Relaxed structures: MgMnTeO6

Hydrostatic pressure was applied to MgMnTeO6. The atoms and the lattice relaxed at each pressure.

MgMnTeO6 (P312), spin-polarized, not the ground state, relaxed in LDA (GPAW):
{"group": "P312", "cell": {"a": 4.916, "c": 4.444}, "sites": [["Mg", "1a", 0, 0, 0], ["Mn", "1d", "1/3", "2/3", 0.5], ["O", "6l", 0.0058, 0.359, 0.7319], ["Te", "1f", "2/3", "1/3", 0.5]]}

MgMnTeO6 (P312), at 2 GPa, spin-polarized, not the ground state, relaxed in PBEsol (VASP):
{"group": "P312", "cell": {"a": 4.957, "c": 4.485}, "sites": [["Mg", "1a", 0, 0, 0], ["Mn", "1d", "1/3", "2/3", 0.5], ["O", "6l", 0.0073, 0.3591, 0.7331], ["Te", "1f", "2/3", "1/3", 0.5]]}

MgMnTeO6 (P312), at 2 GPa, spin-polarized, not the ground state, relaxed in LDA (GPAW):
{"group": "P312", "cell": {"a": 4.902, "c": 4.406}, "sites": [["Mg", "1a", 0, 0, 0], ["Mn", "1d", "1/3", "2/3", 0.5], ["O", "6l", 0.0059, 0.3585, 0.7335], ["Te", "1f", "2/3", "1/3", 0.5]]}

MgMnTeO6 (P312), at 2 GPa, spin-polarized, not the ground state, relaxed in r2SCAN (VASP):
{"group": "P312", "cell": {"a": 4.948, "c": 4.48}, "sites": [["Mg", "1a", 0, 0, 0], ["Mn", "1d", "1/3", "2/3", 0.5], ["O", "6l", 0.0039, 0.3569, 0.7319], ["Te", "1f", "2/3", "1/3", 0.5]]}

MgMnTeO6 (P312), at 4 GPa, spin-polarized, not the ground state, relaxed in PBEsol (VASP):
{"group": "P312", "cell": {"a": 4.942, "c": 4.445}, "sites": [["Mg", "1a", 0, 0, 0], ["Mn", "1d", "1/3", "2/3", 0.5], ["O", "6l", 0.0074, 0.3586, 0.7347], ["Te", "1f", "2/3", "1/3", 0.5]]}

MgMnTeO6 (P312), at 4 GPa, spin-polarized, not the ground state, relaxed in LDA (GPAW):
{"group": "P312", "cell": {"a": 4.889, "c": 4.371}, "sites": [["Mg", "1a", 0, 0, 0], ["Mn", "1d", "1/3", "2/3", 0.5], ["O", "6l", 0.006, 0.3581, 0.735], ["Te", "1f", "2/3", "1/3", 0.5]]}

MgMnTeO6 (P312), at 4 GPa, spin-polarized, not the ground state, relaxed in r2SCAN (VASP):
{"group": "P312", "cell": {"a": 4.934, "c": 4.445}, "sites": [["Mg", "1a", 0, 0, 0], ["Mn", "1d", "1/3", "2/3", 0.5], ["O", "6l", 0.004, 0.3564, 0.7333], ["Te", "1f", "2/3", "1/3", 0.5]]}

MgMnTeO6 (P312), at 6 GPa, spin-polarized, not the ground state, relaxed in PBEsol (VASP):
{"group": "P312", "cell": {"a": 4.929, "c": 4.41}, "sites": [["Mg", "1a", 0, 0, 0], ["Mn", "1d", "1/3", "2/3", 0.5], ["O", "6l", 0.0076, 0.3581, 0.7362], ["Te", "1f", "2/3", "1/3", 0.5]]}

MgMnTeO6 (P312), at 6 GPa, spin-polarized, not the ground state, relaxed in LDA (GPAW):
{"group": "P312", "cell": {"a": 4.877, "c": 4.338}, "sites": [["Mg", "1a", 0, 0, 0], ["Mn", "1d", "1/3", "2/3", 0.5], ["O", "6l", 0.0061, 0.3577, 0.7363], ["Te", "1f", "2/3", "1/3", 0.5]]}

MgMnTeO6 (P312), at 6 GPa, spin-polarized, not the ground state, relaxed in r2SCAN (VASP):
{"group": "P312", "cell": {"a": 4.92, "c": 4.413}, "sites": [["Mg", "1a", 0, 0, 0], ["Mn", "1d", "1/3", "2/3", 0.5], ["O", "6l", 0.0042, 0.356, 0.7346], ["Te", "1f", "2/3", "1/3", 0.5]]}

MgMnTeO6 (P312), at 8 GPa, spin-polarized, not the ground state, relaxed in PBEsol (VASP):
{"group": "P312", "cell": {"a": 4.916, "c": 4.378}, "sites": [["Mg", "1a", 0, 0, 0], ["Mn", "1d", "1/3", "2/3", 0.5], ["O", "6l", 0.0077, 0.3577, 0.7375], ["Te", "1f", "2/3", "1/3", 0.5]]}

MgMnTeO6 (P312), at 8 GPa, spin-polarized, not the ground state, relaxed in LDA (GPAW):
{"group": "P312", "cell": {"a": 4.866, "c": 4.308}, "sites": [["Mg", "1a", 0, 0, 0], ["Mn", "1d", "1/3", "2/3", 0.5], ["O", "6l", 0.0062, 0.3573, 0.7376], ["Te", "1f", "2/3", "1/3", 0.5]]}

MgMnTeO6 (P312), at 8 GPa, spin-polarized, not the ground state, relaxed in r2SCAN (VASP):
{"group": "P312", "cell": {"a": 4.908, "c": 4.382}, "sites": [["Mg", "1a", 0, 0, 0], ["Mn", "1d", "1/3", "2/3", 0.5], ["O", "6l", 0.0043, 0.3556, 0.7359], ["Te", "1f", "2/3", "1/3", 0.5]]}
